Relaxed structures: Fm-3m K2S(111) on I-42d AgGaTe2(110)

7 cells of K2S(111) on 3 of AgGaTe2(110), with [1-21] along [1-10]; the film is strained by −0.7% and −0.9% in the plane and +0.9% along its normal. The learned potential PET-MAD placed the film on the substrate, for up to three pairs of terminations. DFT then relaxed up to 6 Å on each side of the interface, with the rest of the substrate held and the rest of the film rigid, and the same atoms of each slab alone.

The interface (30 Ag, 30 Ga, 70 K, 35 S and 60 Te atoms), relaxed in r2SCAN+rVV10:
225
Lattice="5.319 7.1821 0 -17.2063 7.1821 0 0 0 56" pbc="T T F"
Te -8.67 6.201 6.573
Te -1.161 6.201 6.573
Te -10.859 13.383 6.573
Te -3.732 2.854 7.184
Te -13.43 10.036 7.184
Te -5.922 10.036 7.184
Ga -8.952 3.987 7.72
Ga -1.444 3.987 7.72
Ga -11.142 11.169 7.72
Ag -14.039 7.337 7.796
Ag -6.53 7.337 7.796
Ag 0.978 7.337 7.796
Ag -9.468 6.928 9.128
Ag -1.96 6.928 9.128
Ag -11.657 14.11 9.128
Te 0.125 2.63 9.294
Te -9.573 9.812 9.294
Te -2.065 9.812 9.294
Ga -4.929 3.597 9.386
Ga 2.579 3.597 9.386
Ga -7.119 10.779 9.386
Te -12.216 6.217 9.494
Te -4.708 6.217 9.494
Te 2.801 6.217 9.494
Te -3.684 2.63 11.518
Te -13.382 9.812 11.518
Te -5.873 9.812 11.518
Ag -8.603 3.591 11.597
Ag -1.095 3.591 11.597
Ga -13.452 7.182 11.597
Ga -5.944 7.182 11.597
Ga 1.565 7.182 11.597
Ag -10.793 10.773 11.597
Te -8.439 6.348 11.677
Te -0.93 6.348 11.677
Te -10.628 13.53 11.677
Ga 0 0 13.832
Ag -4.849 3.591 13.832
Ag 2.659 3.591 13.832
Te -12.193 6.348 13.753
Te -4.684 6.348 13.753
Te 2.824 6.348 13.753
Ga -9.698 7.182 13.832
Ga -2.189 7.182 13.832
Ag -7.038 10.773 13.832
Te 0.07 2.63 13.911
Te -9.628 9.812 13.911
Te -2.119 9.812 13.911
Te -8.533 6.221 15.987
Te -1.024 6.221 15.987
Te -10.722 13.403 15.987
Te -3.59 2.757 16.145
Ga -8.603 3.591 16.066
Ga -1.095 3.591 16.066
Ag -13.452 7.182 16.066
Ag -5.944 7.182 16.066
Ag 1.565 7.182 16.066
Te -13.287 9.939 16.145
Te -5.779 9.939 16.145
Ga -10.793 10.773 16.066
Te 0.165 2.757 18.221
Te -9.533 9.939 18.221
Te -2.025 9.939 18.221
Ag 0 0 18.3
Ga -4.849 3.591 18.3
Ga 2.659 3.591 18.3
Ag -9.698 7.182 18.3
Ag -2.189 7.182 18.3
Ga -7.038 10.773 18.3
Te -12.287 6.221 18.379
Te -4.779 6.221 18.379
Te 2.73 6.221 18.379
Te -3.684 2.63 20.455
Ag -8.603 3.591 20.535
Ag -1.095 3.591 20.535
Ga -13.452 7.182 20.535
Ga -5.944 7.182 20.535
Ga 1.565 7.182 20.535
Te -13.382 9.812 20.455
Te -5.873 9.812 20.455
Ag -10.793 10.773 20.535
Te -8.439 6.348 20.614
Te -0.93 6.348 20.614
Te -10.628 13.53 20.614
Ga -0.015 0.065 22.74
Te -4.642 6.327 22.7
Te -12.175 6.371 22.727
Te 2.808 6.396 22.735
Te 0.075 2.689 22.848
Ga -9.668 7.209 22.762
Ga -2.154 7.224 22.766
Te -9.639 9.836 22.838
Te -2.1 9.853 22.845
Ag -14.495 10.786 22.82
Ag -7.042 10.791 22.786
Ag -4.762 3.52 22.888
Te -8.47 6.221 24.896
Te -0.985 6.279 24.928
Ga -10.952 10.785 24.929
Te -10.731 13.432 24.882
Ga -1.163 3.622 25.003
Te -5.762 9.679 25.01
Ga -3.325 10.764 25.01
Ag -13.334 7.053 25.183
Te -13.373 9.893 25.199
Te -3.576 2.615 25.257
Ag -5.639 6.767 25.32
Ag 1.893 6.957 25.437
Ga 2.316 4.606 26.391
Ga -7.405 11.079 26.41
Ga -5.21 4.418 26.46
Ag -10.322 7.412 26.524
Ag -2.92 7.377 26.521
Ag -0.515 0.312 26.675
Te 0.199 2.999 27.126
Te -9.688 10.067 27.149
Te -2.041 10.056 27.154
Te -12.426 6.083 27.624
Te -4.918 6.505 28.17
Te 3.048 6.316 28.387
K -2.777 2.474 29.546
K -10.197 13.189 29.645
K -1.711 7.082 29.775
K -6.223 10.32 29.86
K -7.107 4.87 30.032
K 1.872 3.715 30.092
K -10.977 8.12 30.094
S -4.953 7.419 30.825
S 3.872 6.386 30.884
S -5.592 2.349 31.145
S -13.979 8.413 31.206
S -9.168 10.493 31.162
S -0.906 4.397 31.258
S -9.831 5.375 31.273
K 0.909 6.823 32.14
K -12.127 10.815 32.142
K 0.235 1.605 32.19
K -3.834 4.722 32.173
K -12.791 5.717 32.221
K -8.011 7.785 32.163
K -3.249 9.801 32.188
K 3.836 6.407 34.349
K -5.048 7.441 34.319
K -13.945 8.462 34.333
K -0.301 9.508 34.314
K -9.197 10.53 34.325
K -0.892 4.383 34.356
K -9.808 5.4 34.364
S 0.298 1.635 35.391
S -3.859 4.713 35.391
S -12.752 5.739 35.391
S 0.879 6.765 35.391
S -8.015 7.791 35.391
S -3.277 9.843 35.391
S -12.171 10.869 35.391
K -2.666 1.975 36.476
K 2.072 4.027 36.476
K -6.822 5.053 36.476
K -2.084 7.105 36.476
K -10.978 8.131 36.476
K -6.24 10.183 36.476
K -10.397 13.261 36.476
K 0.299 1.631 38.599
K -3.857 4.709 38.599
K -12.751 5.735 38.599
K 0.88 6.761 38.599
K -8.014 7.787 38.599
K -3.276 9.839 38.599
K -12.17 10.865 38.599
S -2.667 1.977 39.681
S 2.071 4.029 39.681
S -6.823 5.055 39.681
S -2.086 7.107 39.681
S -10.979 8.133 39.681
S -6.242 10.185 39.681
S -10.398 13.263 39.681
K -0.892 4.369 40.765
K -9.786 5.395 40.765
K 3.845 6.421 40.765
K -5.049 7.447 40.765
K -13.943 8.473 40.765
K -0.311 9.499 40.765
K -9.205 10.525 40.765
K -2.666 1.973 42.888
K 2.072 4.025 42.888
K -6.822 5.051 42.888
K -2.084 7.103 42.888
K -10.978 8.129 42.888
K -6.24 10.181 42.888
K -10.397 13.259 42.888
S -0.894 4.371 43.97
S -9.788 5.397 43.97
S 3.844 6.423 43.97
S -5.05 7.449 43.97
S -13.944 8.475 43.97
S -0.313 9.501 43.97
S -9.206 10.527 43.97
K 0.296 1.633 45.03
K -3.86 4.711 45.03
K -12.754 5.737 45.03
K 0.878 6.763 45.03
K -8.016 7.789 45.03
K -3.279 9.841 45.03
K -12.173 10.867 45.03
K -0.882 4.376 47.142
K -9.775 5.402 47.142
K 3.856 6.428 47.142
K -5.038 7.454 47.142
K -13.932 8.48 47.142
K -0.3 9.506 47.142
K -9.194 10.532 47.142
S 0.306 1.64 48.238
S -3.85 4.718 48.238
S -12.744 5.744 48.238
S 0.888 6.77 48.238
S -8.006 7.796 48.238
S -3.269 9.848 48.238
S -12.162 10.874 48.238
K -2.662 1.981 49.32
K 2.076 4.033 49.32
K -6.818 5.059 49.32
K -2.08 7.111 49.32
K -10.974 8.137 49.32
K -6.237 10.189 49.32
K -10.393 13.267 49.32

The strained slab of Fm-3m K2S(111) alone (70 K and 35 S atoms), relaxed in r2SCAN+rVV10:
105
Lattice="5.319 7.1821 0 -17.2063 7.1821 0 0 0 33.6" pbc="T T F"
K -2.662 2.05 7.159
K 2.076 4.102 7.159
K -6.818 5.128 7.159
K -2.081 7.18 7.159
K -10.975 8.206 7.159
K -6.237 10.258 7.159
K -10.393 13.336 7.159
S -5.626 2.39 8.244
S -0.888 4.442 8.244
S -9.782 5.468 8.244
S 3.85 6.494 8.244
S -5.044 7.52 8.244
S -13.938 8.546 8.244
S -9.2 10.598 8.244
K 0.304 1.708 9.342
K -3.853 4.786 9.342
K -12.746 5.812 9.342
K 0.885 6.838 9.342
K -8.009 7.864 9.342
K -3.271 9.916 9.342
K -12.165 10.942 9.342
K -5.625 2.389 11.452
K -0.887 4.441 11.452
K -9.781 5.468 11.452
K 3.85 6.493 11.452
K -5.043 7.519 11.452
K -13.937 8.546 11.452
K -9.2 10.598 11.452
S 0.305 1.708 12.513
S -3.852 4.786 12.513
S -12.746 5.812 12.513
S 0.886 6.838 12.513
S -8.008 7.864 12.513
S -3.27 9.916 12.513
S -12.164 10.942 12.513
K -2.659 2.048 13.598
K 2.079 4.1 13.598
K -6.815 5.126 13.598
K -2.077 7.178 13.598
K -10.971 8.204 13.598
K -6.234 10.256 13.598
K -10.39 13.334 13.598
K 0.306 1.704 15.721
K -3.85 4.782 15.721
K -12.744 5.808 15.721
K 0.887 6.834 15.721
K -8.007 7.86 15.721
K -3.269 9.912 15.721
K -12.163 10.938 15.721
S -2.66 2.05 16.802
S 2.078 4.102 16.802
S -6.816 5.128 16.802
S -2.079 7.18 16.802
S -10.972 8.206 16.802
S -6.235 10.258 16.802
S -10.391 13.336 16.802
K -5.623 2.39 17.887
K -0.886 4.442 17.887
K -9.78 5.468 17.887
K 3.852 6.494 17.887
K -5.042 7.52 17.887
K -13.936 8.546 17.887
K -9.198 10.598 17.887
K -2.659 2.046 20.01
K 2.079 4.098 20.01
K -6.815 5.124 20.01
K -2.077 7.176 20.01
K -10.971 8.202 20.01
K -6.234 10.254 20.01
K -10.39 13.332 20.01
S -5.625 2.392 21.091
S -0.887 4.444 21.091
S -9.781 5.47 21.091
S 3.851 6.496 21.091
S -5.043 7.522 21.091
S -13.937 8.548 21.091
S -9.2 10.6 21.091
K 0.303 1.706 22.151
K -3.853 4.784 22.151
K -12.747 5.81 22.151
K 0.884 6.836 22.151
K -8.009 7.862 22.151
K -3.272 9.914 22.151
K -12.166 10.94 22.151
K -5.612 2.397 24.264
K -0.875 4.449 24.264
K -9.769 5.475 24.264
K 3.863 6.501 24.264
K -5.031 7.527 24.264
K -13.925 8.553 24.264
K -9.187 10.605 24.264
S 0.313 1.713 25.36
S -3.843 4.791 25.36
S -12.737 5.817 25.36
S 0.894 6.843 25.36
S -8 7.869 25.36
S -3.262 9.921 25.36
S -12.156 10.947 25.36
K -2.655 2.054 26.441
K 2.083 4.106 26.441
K -6.811 5.132 26.441
K -2.074 7.184 26.441
K -10.967 8.21 26.441
K -6.23 10.262 26.441
K -10.386 13.34 26.441
